Relaxed structures from a DFT study of these cases:
- trichloro(cyclopentadienyl)hafnium adsorbed on a full inhibitor layer of aniline (bound by aniline → C6H6N* + ½ H2; 2.0 per nm²) on bare W(110)
- the reaction HfCpCl3 → Hf(C5H5)Cl2* + Cl* (HfCpCl3 = trichloro(cyclopentadienyl)hafnium) at a full inhibitor layer of aniline (bound by aniline → C6H6N* + ½ H2; 2.0 per nm²) on bare W(110)
- the reaction HfCpCl3 → C5H4Cl3Hf* + H* (by C-H scission; HfCpCl3 = trichloro(cyclopentadienyl)hafnium) at a full inhibitor layer of aniline (bound by aniline → C6H6N* + ½ H2; 2.0 per nm²) on bare W(110)
- trichloro(cyclopentadienyl)hafnium adsorbed on a full inhibitor layer of aniline (bound by aniline → C6H6N* + ½ H2; 2.0 per nm²), less one molecule per cell, on bare W(110)
- the reaction HfCpCl3 → Hf(C5H5)Cl2* + Cl* (HfCpCl3 = trichloro(cyclopentadienyl)hafnium) at a full inhibitor layer of aniline (bound by aniline → C6H6N* + ½ H2; 2.0 per nm²), less one molecule per cell, on bare W(110)

They can include metastable forms and reference structures, such as a clean host or a free molecule. Learned potentials proposed many of the starting structures, and made any amorphous part.

A slab (C17Cl3H17HfN2W84), relaxed in r2SCAN+rVV10 with the first 42 atoms held:
124
Lattice="12.9382 0 0 -5.9863 11.47 0 0 0 25" pbc="T T F"
W 3.862 0.273 6
W 11.586 0.819 6
W 6.373 1.365 6
W 1.159 1.912 6
W 8.883 2.458 6
W 3.669 3.004 6
W -1.545 3.55 6
W 6.179 4.096 6
W 0.965 4.643 6
W 8.69 5.189 6
W 3.476 5.735 6
W -1.738 6.281 6
W 5.986 6.827 6
W 0.772 7.374 6
W 8.497 7.92 6
W 3.283 8.466 6
W -1.931 9.012 6
W 5.793 9.558 6
W 0.579 10.104 6
W -4.635 10.651 6
W 3.09 11.197 6
W 0 0 8.235
W 7.724 0.546 8.235
W 2.51 1.092 8.235
W 10.235 1.639 8.235
W 5.021 2.185 8.235
W -0.193 2.731 8.235
W 7.531 3.277 8.235
W 2.317 3.823 8.235
W 10.042 4.37 8.235
W 4.828 4.916 8.235
W -0.386 5.462 8.235
W 7.338 6.008 8.235
W 2.124 6.554 8.235
W -3.09 7.101 8.235
W 4.635 7.647 8.235
W -0.579 8.193 8.235
W 7.145 8.739 8.235
W 1.931 9.285 8.235
W -3.283 9.832 8.235
W 4.441 10.378 8.235
W -0.772 10.924 8.235
W 6.376 1.347 10.436
W 8.872 2.479 10.439
W 0.781 7.386 10.443
W 3.854 0.274 10.497
W 11.594 0.828 10.479
W 1.165 1.907 10.504
W 3.68 3.009 10.51
W -1.568 3.543 10.476
W 6.18 4.083 10.46
W 0.935 4.636 10.452
W 8.692 5.207 10.459
W 3.466 5.721 10.481
W -1.726 6.282 10.458
W 5.972 6.812 10.489
W 8.491 7.936 10.469
W 3.298 8.477 10.479
W -1.939 9.013 10.472
W 5.799 9.578 10.498
W 0.586 10.1 10.459
W -4.626 10.655 10.488
W 3.102 11.207 10.467
W 7.504 3.27 12.528
W 7.721 0.559 12.593
W -0.44 5.468 12.613
W 7.347 5.944 12.645
W 2.097 6.583 12.606
W 4.64 7.618 12.643
W -0.537 8.128 12.64
W 7.187 8.705 12.618
W 1.986 9.308 12.619
W -0.687 10.892 12.602
W 2.541 1.076 12.699
W 10.17 1.658 12.681
W 5.033 2.139 12.692
W 2.21 3.925 12.724
W 10.083 4.396 12.7
W -3.104 7.109 12.65
W -3.233 9.876 12.731
W 4.451 10.38 12.696
W -0.188 2.738 12.756
W 4.954 4.884 12.811
W -5.964 11.445 12.757
N 3.74 1.828 14.394
N 9.967 3.1 14.437
C 3.765 3.237 14.644
C 2.634 5.424 14.577
C 4.014 6.036 14.58
C 10.925 2.106 14.727
Cl 8.116 7.266 14.658
Cl 0.06 9.461 14.748
C 5.414 11.13 14.747
C 10.417 0.746 14.799
C 2.516 3.965 14.834
C 0.302 1.323 14.915
C -0.604 2.461 14.902
H 9.081 2.898 14.893
H 4.062 7.104 14.872
C 5.034 3.842 14.974
C 5.14 5.248 15.049
C 6.809 11.438 14.978
H 4.079 1.238 15.15
H 1.866 6.013 15.091
Hf -1.949 7.823 15.092
H 5.1 10.149 15.115
H 9.479 0.565 15.314
H 1.313 1.505 15.262
H 5.857 3.209 15.289
Cl -3.131 9.986 15.369
H -5.483 10.695 15.42
H -0.166 5.26 15.544
H 6.01 5.722 15.479
H -0.381 3.286 15.571
H 1.815 3.605 15.582
H 10.148 4.987 16.014
C -0.769 5.91 16.162
C -2.161 5.768 16.411
H 0.693 7.442 16.849
C -0.315 7.052 16.86
C -2.556 6.831 17.266
C -1.416 7.624 17.54
H -3.555 7.009 17.635
H -1.394 8.522 18.139

A slab (C17Cl3H17HfN2W84), relaxed in r2SCAN+rVV10 with the first 42 atoms held:
124
Lattice="12.9382 0 0 -5.9863 11.47 0 0 0 25" pbc="T T F"
W 3.862 0.273 6
W 11.586 0.819 6
W 6.373 1.365 6
W 1.159 1.912 6
W 8.883 2.458 6
W 3.669 3.004 6
W -1.545 3.55 6
W 6.179 4.096 6
W 0.965 4.643 6
W 8.69 5.189 6
W 3.476 5.735 6
W -1.738 6.281 6
W 5.986 6.827 6
W 0.772 7.374 6
W 8.497 7.92 6
W 3.283 8.466 6
W -1.931 9.012 6
W 5.793 9.558 6
W 0.579 10.104 6
W -4.635 10.651 6
W 3.09 11.197 6
W 0 0 8.235
W 7.724 0.546 8.235
W 2.51 1.092 8.235
W 10.235 1.639 8.235
W 5.021 2.185 8.235
W -0.193 2.731 8.235
W 7.531 3.277 8.235
W 2.317 3.823 8.235
W 10.042 4.37 8.235
W 4.828 4.916 8.235
W -0.386 5.462 8.235
W 7.338 6.008 8.235
W 2.124 6.554 8.235
W -3.09 7.101 8.235
W 4.635 7.647 8.235
W -0.579 8.193 8.235
W 7.145 8.739 8.235
W 1.931 9.285 8.235
W -3.283 9.832 8.235
W 4.441 10.378 8.235
W -0.772 10.924 8.235
W 6.379 1.347 10.435
W 8.871 2.477 10.436
W 3.864 0.279 10.485
W 11.594 0.824 10.476
W 1.168 1.902 10.501
W 3.679 3.013 10.507
W -1.559 3.555 10.496
W 6.18 4.079 10.456
W 0.926 4.637 10.466
W 8.694 5.205 10.458
W 3.463 5.728 10.487
W -1.736 6.281 10.475
W 5.965 6.81 10.486
W 0.776 7.369 10.45
W 8.487 7.922 10.46
W 3.298 8.486 10.48
W -1.954 9.004 10.463
W 5.802 9.572 10.501
W 0.583 10.095 10.456
W -4.62 10.662 10.475
W 3.098 11.196 10.472
W 7.5 3.251 12.52
W 7.673 0.52 12.591
W 7.357 5.981 12.635
W 2.098 6.571 12.592
W -0.512 8.161 12.605
W 7.151 8.704 12.589
W -0.749 10.882 12.578
W 2.558 1.054 12.699
W 10.169 1.641 12.665
W 5.026 2.148 12.695
W -0.174 2.714 12.747
W 2.224 3.912 12.709
W 10.062 4.355 12.686
W -0.464 5.447 12.736
W -3.129 7.134 12.664
W 4.668 7.636 12.656
W 1.978 9.33 12.668
W -3.247 9.814 12.68
W 4.449 10.385 12.724
W 4.962 4.879 12.782
W -5.941 11.431 12.766
N 3.773 1.809 14.419
N 9.983 3.048 14.414
C 2.686 5.405 14.57
C 4.061 6.025 14.55
C 10.963 2.069 14.687
C 3.817 3.218 14.656
C 5.475 11.09 14.745
C 10.461 0.695 14.759
C 2.574 3.952 14.818
H 4.107 7.096 14.845
Cl 0.959 8.431 14.789
C 0.339 1.31 14.92
C -0.577 2.434 14.894
H 9.12 2.865 14.919
C 5.089 3.83 14.956
C 5.203 5.242 15.004
Cl 9.093 6.375 15.014
C 6.864 11.42 14.988
H 1.923 5.967 15.111
Hf -1.804 7.933 15.067
H 5.167 10.112 15.125
H -3.355 10.73 15.144
H 4.156 1.243 15.171
H 9.537 0.52 15.305
H 1.346 1.512 15.269
H 5.919 3.203 15.266
Cl -0.616 5.708 15.392
H 6.074 5.723 15.43
H -0.361 3.292 15.52
H -5.431 10.69 15.458
H 1.853 3.599 15.55
H -0.717 10.776 15.715
C -2.843 10.074 15.846
C -1.457 10.125 16.164
H -4.467 8.761 16.606
C -3.433 9.066 16.642
C -1.203 9.142 17.153
C -2.424 8.485 17.445
H -0.243 8.921 17.594
H -2.557 7.67 18.142

A slab (C17Cl3H17HfN2W84), relaxed in r2SCAN+rVV10 with the first 42 atoms held:
124
Lattice="12.9382 0 0 -5.9863 11.47 0 0 0 25" pbc="T T F"
W 3.862 0.273 6
W 11.586 0.819 6
W 6.373 1.365 6
W 1.159 1.912 6
W 8.883 2.458 6
W 3.669 3.004 6
W -1.545 3.55 6
W 6.179 4.096 6
W 0.965 4.643 6
W 8.69 5.189 6
W 3.476 5.735 6
W -1.738 6.281 6
W 5.986 6.827 6
W 0.772 7.374 6
W 8.497 7.92 6
W 3.283 8.466 6
W -1.931 9.012 6
W 5.793 9.558 6
W 0.579 10.104 6
W -4.635 10.651 6
W 3.09 11.197 6
W 0 0 8.235
W 7.724 0.546 8.235
W 2.51 1.092 8.235
W 10.235 1.639 8.235
W 5.021 2.185 8.235
W -0.193 2.731 8.235
W 7.531 3.277 8.235
W 2.317 3.823 8.235
W 10.042 4.37 8.235
W 4.828 4.916 8.235
W -0.386 5.462 8.235
W 7.338 6.008 8.235
W 2.124 6.554 8.235
W -3.09 7.101 8.235
W 4.635 7.647 8.235
W -0.579 8.193 8.235
W 7.145 8.739 8.235
W 1.931 9.285 8.235
W -3.283 9.832 8.235
W 4.441 10.378 8.235
W -0.772 10.924 8.235
W 6.379 1.347 10.435
W 8.871 2.478 10.435
W 3.864 0.279 10.485
W 11.595 0.824 10.476
W 1.168 1.902 10.5
W 3.678 3.013 10.507
W -1.56 3.556 10.496
W 6.18 4.079 10.456
W 0.926 4.637 10.466
W 8.694 5.206 10.457
W 3.464 5.727 10.487
W -1.736 6.281 10.476
W 5.965 6.81 10.487
W 0.776 7.368 10.451
W 8.487 7.922 10.46
W 3.298 8.486 10.481
W -1.954 9.004 10.463
W 5.803 9.571 10.501
W 0.583 10.094 10.456
W -4.619 10.663 10.475
W 3.098 11.197 10.472
W 7.5 3.251 12.52
W 7.671 0.52 12.591
W 7.357 5.98 12.635
W 2.096 6.57 12.596
W -0.514 8.161 12.605
W 7.152 8.705 12.589
W -0.748 10.882 12.578
W 2.56 1.054 12.7
W 10.166 1.64 12.663
W 5.026 2.149 12.695
W -0.173 2.713 12.748
W 2.226 3.912 12.709
W 10.064 4.355 12.684
W -0.463 5.446 12.737
W -3.129 7.134 12.666
W 4.668 7.638 12.656
W 1.979 9.333 12.667
W -3.247 9.814 12.677
W 4.449 10.388 12.726
W 4.963 4.88 12.781
W -5.938 11.429 12.765
N 3.776 1.805 14.422
N 9.993 3.047 14.411
C 2.686 5.4 14.574
C 4.06 6.023 14.551
C 10.976 2.068 14.677
C 3.821 3.214 14.657
C 5.483 11.087 14.74
C 10.469 0.692 14.75
C 2.578 3.947 14.818
H 4.105 7.093 14.848
Cl 0.973 8.406 14.773
C 0.349 1.304 14.918
C -0.565 2.43 14.894
H 9.135 2.866 14.925
C 5.092 3.829 14.955
C 5.204 5.241 15.003
Cl 9.088 6.396 15.024
C 6.872 11.414 14.987
H 1.924 5.958 15.118
Hf -1.796 7.928 15.068
H 5.173 10.11 15.122
H 4.162 1.24 15.172
H -3.348 10.722 15.156
H 9.551 0.523 15.307
H 1.356 1.503 15.268
H 5.923 3.203 15.265
Cl -0.618 5.701 15.391
H 6.074 5.723 15.431
H -0.352 3.285 15.525
H 1.857 3.592 15.55
H -5.425 10.683 15.457
H -0.699 10.779 15.677
C -2.822 10.073 15.853
C -1.43 10.128 16.142
H -4.43 8.766 16.659
C -3.395 9.072 16.67
C -1.155 9.153 17.133
C -2.369 8.498 17.456
H -0.186 8.937 17.557
H -2.487 7.69 18.163

A slab (C17Cl3H17HfN2W84), relaxed in r2SCAN+rVV10 with the first 42 atoms held:
124
Lattice="12.9382 0 0 -5.9863 11.47 0 0 0 25" pbc="T T F"
W 3.862 0.273 6
W 11.586 0.819 6
W 6.373 1.365 6
W 1.159 1.912 6
W 8.883 2.458 6
W 3.669 3.004 6
W -1.545 3.55 6
W 6.179 4.096 6
W 0.965 4.643 6
W 8.69 5.189 6
W 3.476 5.735 6
W -1.738 6.281 6
W 5.986 6.827 6
W 0.772 7.374 6
W 8.497 7.92 6
W 3.283 8.466 6
W -1.931 9.012 6
W 5.793 9.558 6
W 0.579 10.104 6
W -4.635 10.651 6
W 3.09 11.197 6
W 0 0 8.235
W 7.724 0.546 8.235
W 2.51 1.092 8.235
W 10.235 1.639 8.235
W 5.021 2.185 8.235
W -0.193 2.731 8.235
W 7.531 3.277 8.235
W 2.317 3.823 8.235
W 10.042 4.37 8.235
W 4.828 4.916 8.235
W -0.386 5.462 8.235
W 7.338 6.008 8.235
W 2.124 6.554 8.235
W -3.09 7.101 8.235
W 4.635 7.647 8.235
W -0.579 8.193 8.235
W 7.145 8.739 8.235
W 1.931 9.285 8.235
W -3.283 9.832 8.235
W 4.441 10.378 8.235
W -0.772 10.924 8.235
W 6.374 1.358 10.438
W 8.864 2.485 10.447
W 0.941 4.629 10.444
W 0.791 7.377 10.447
W 3.856 0.264 10.49
W 11.584 0.827 10.475
W 1.162 1.898 10.494
W 3.681 3.006 10.507
W -1.57 3.536 10.47
W 6.178 4.094 10.474
W 8.69 5.204 10.463
W 3.473 5.73 10.489
W -1.726 6.272 10.454
W 5.974 6.823 10.496
W 8.496 7.932 10.471
W 3.297 8.483 10.484
W -1.939 8.995 10.461
W 5.796 9.578 10.495
W 0.583 10.093 10.461
W -4.628 10.648 10.474
W 3.088 11.205 10.475
W 7.482 3.285 12.54
W -0.736 10.888 12.545
W 7.675 0.543 12.6
W -0.425 5.437 12.588
W 2.133 6.55 12.611
W -0.498 8.123 12.636
W 7.207 8.743 12.623
W 2.523 1.043 12.666
W 10.152 1.663 12.678
W 5.007 2.152 12.7
W -0.201 2.724 12.744
W 2.214 3.898 12.709
W 10.08 4.403 12.707
W 7.362 6.002 12.662
W -3.06 7.093 12.65
W 4.64 7.623 12.655
W 1.954 9.309 12.656
W 4.423 10.394 12.686
W 6.959 11.441 12.744
W 4.935 4.88 12.814
W -3.235 9.789 12.763
N 3.693 1.744 14.381
N 9.99 3.107 14.44
C 3.7 3.142 14.65
C 2.559 5.333 14.606
C 10.947 2.103 14.708
C 3.92 5.961 14.666
C 5.416 11.116 14.737
C 10.425 0.74 14.778
C 2.456 3.87 14.828
Cl 6.838 7.725 14.814
C 0.313 1.294 14.904
C -0.581 2.443 14.895
H 9.12 2.93 14.936
C 4.971 3.748 14.946
H 3.955 6.997 15.023
Cl 0.5 8.74 15.017
C 6.808 11.415 14.97
H 4.052 1.15 15.124
C 5.054 5.153 15.06
H 1.761 5.894 15.105
Hf -1.922 7.952 15.113
H 5.093 10.136 15.102
H 1.327 1.462 15.247
H 9.495 0.573 15.315
H 5.796 3.125 15.275
Cl -2.984 10.148 15.344
H -5.484 10.662 15.397
H 1.728 3.49 15.536
H 5.919 5.611 15.508
H -0.342 3.267 15.56
H -1.462 4.919 15.753
H 8.937 5.732 15.802
C -1.826 5.775 16.299
C -3.182 6.204 16.319
C -1.07 6.662 17.098
C -3.25 7.36 17.131
H -0.004 6.617 17.264
H -4.139 7.942 17.323
C -1.945 7.651 17.605
H -1.666 8.486 18.23
